Relaxed structures: P63/mmc Zr(10-10) on F-43m CdTe(110)

9 cells of Zr(10-10) on 5 of CdTe(110), with [1-211] along [1-11]; the film is strained by +2.9% and −2.3% in the plane and −0.3% along its normal. The learned potential PET-MAD placed the film on the substrate, for up to three pairs of terminations. DFT then relaxed up to 6 Å on each side of the interface, with the rest of the substrate held and the rest of the film rigid, and the same atoms of each slab alone.

The strained slab of P63/mmc Zr(10-10) alone (Zr90), relaxed in r2SCAN+rVV10:
90
Lattice="-9.2304 6.5269 0 -4.6152 -13.0538 0 0 0 25.6" pbc="T T F"
Zr -4.838 -12.634 6.874
Zr -6.652 -9.458 6.886
Zr -7.952 -6.791 6.879
Zr -3.347 -4.586 6.873
Zr -9.71 -3.694 6.884
Zr -5.054 -1.549 6.9
Zr -11.112 -0.907 6.896
Zr -6.351 1.137 6.866
Zr -8.166 4.311 6.891
Zr -9.625 -9.261 7.727
Zr -4.945 -7.047 7.713
Zr -11.077 -6.313 7.725
Zr -12.705 -3.452 7.741
Zr -1.912 -1.997 7.723
Zr -8.052 -1.258 7.705
Zr -3.371 0.937 7.729
Zr -9.535 1.657 7.749
Zr -6.506 -4.166 7.764
Zr -5.724 -11.047 9.587
Zr -7.277 -8.136 9.6
Zr -2.636 -5.965 9.578
Zr -8.793 -5.241 9.568
Zr -4.2 -3.071 9.563
Zr -10.361 -2.334 9.584
Zr -5.721 -0.159 9.599
Zr -7.27 2.73 9.582
Zr -8.806 5.644 9.608
Zr -4.188 -8.505 10.476
Zr -10.343 -7.779 10.476
Zr -5.726 -5.595 10.482
Zr -11.871 -4.871 10.47
Zr -7.261 -2.705 10.471
Zr -2.655 -0.525 10.479
Zr -8.809 0.203 10.482
Zr -4.186 2.378 10.464
Zr -10.344 3.099 10.471
Zr -4.957 -12.492 12.364
Zr -6.495 -9.591 12.364
Zr -8.034 -6.69 12.364
Zr -3.418 -4.514 12.364
Zr -9.572 -3.789 12.364
Zr -4.957 -1.613 12.364
Zr -11.111 -0.888 12.364
Zr -6.495 1.287 12.364
Zr -8.034 4.188 12.364
Zr -9.576 -9.22 13.27
Zr -4.96 -7.045 13.27
Zr -11.114 -6.319 13.27
Zr -6.499 -4.144 13.27
Zr -12.652 -3.418 13.27
Zr -1.883 -1.968 13.27
Zr -8.037 -1.243 13.27
Zr -3.422 0.933 13.27
Zr -9.576 1.658 13.27
Zr -5.722 -11.053 15.16
Zr -7.261 -8.153 15.16
Zr -2.646 -5.977 15.16
Zr -8.799 -5.252 15.16
Zr -4.184 -3.076 15.16
Zr -10.338 -2.351 15.16
Zr -5.722 -0.175 15.16
Zr -7.261 2.726 15.16
Zr -8.799 5.626 15.16
Zr -4.192 -8.508 16
Zr -10.346 -7.782 16
Zr -5.731 -5.607 16
Zr -11.884 -4.882 16
Zr -7.269 -2.706 16
Zr -2.654 -0.53 16
Zr -8.807 0.195 16
Zr -4.192 2.371 16
Zr -10.346 3.096 16
Zr -4.953 -12.517 17.846
Zr -6.491 -9.616 17.846
Zr -8.03 -6.715 17.846
Zr -3.415 -4.539 17.846
Zr -9.568 -3.814 17.846
Zr -4.953 -1.638 17.846
Zr -11.107 -0.913 17.846
Zr -6.491 1.262 17.846
Zr -8.03 4.163 17.846
Zr -9.581 -9.25 18.646
Zr -4.965 -7.075 18.646
Zr -11.119 -6.349 18.646
Zr -6.504 -4.174 18.646
Zr -12.657 -3.449 18.646
Zr -1.888 -1.998 18.646
Zr -8.042 -1.273 18.646
Zr -3.427 0.903 18.646
Zr -9.581 1.628 18.646
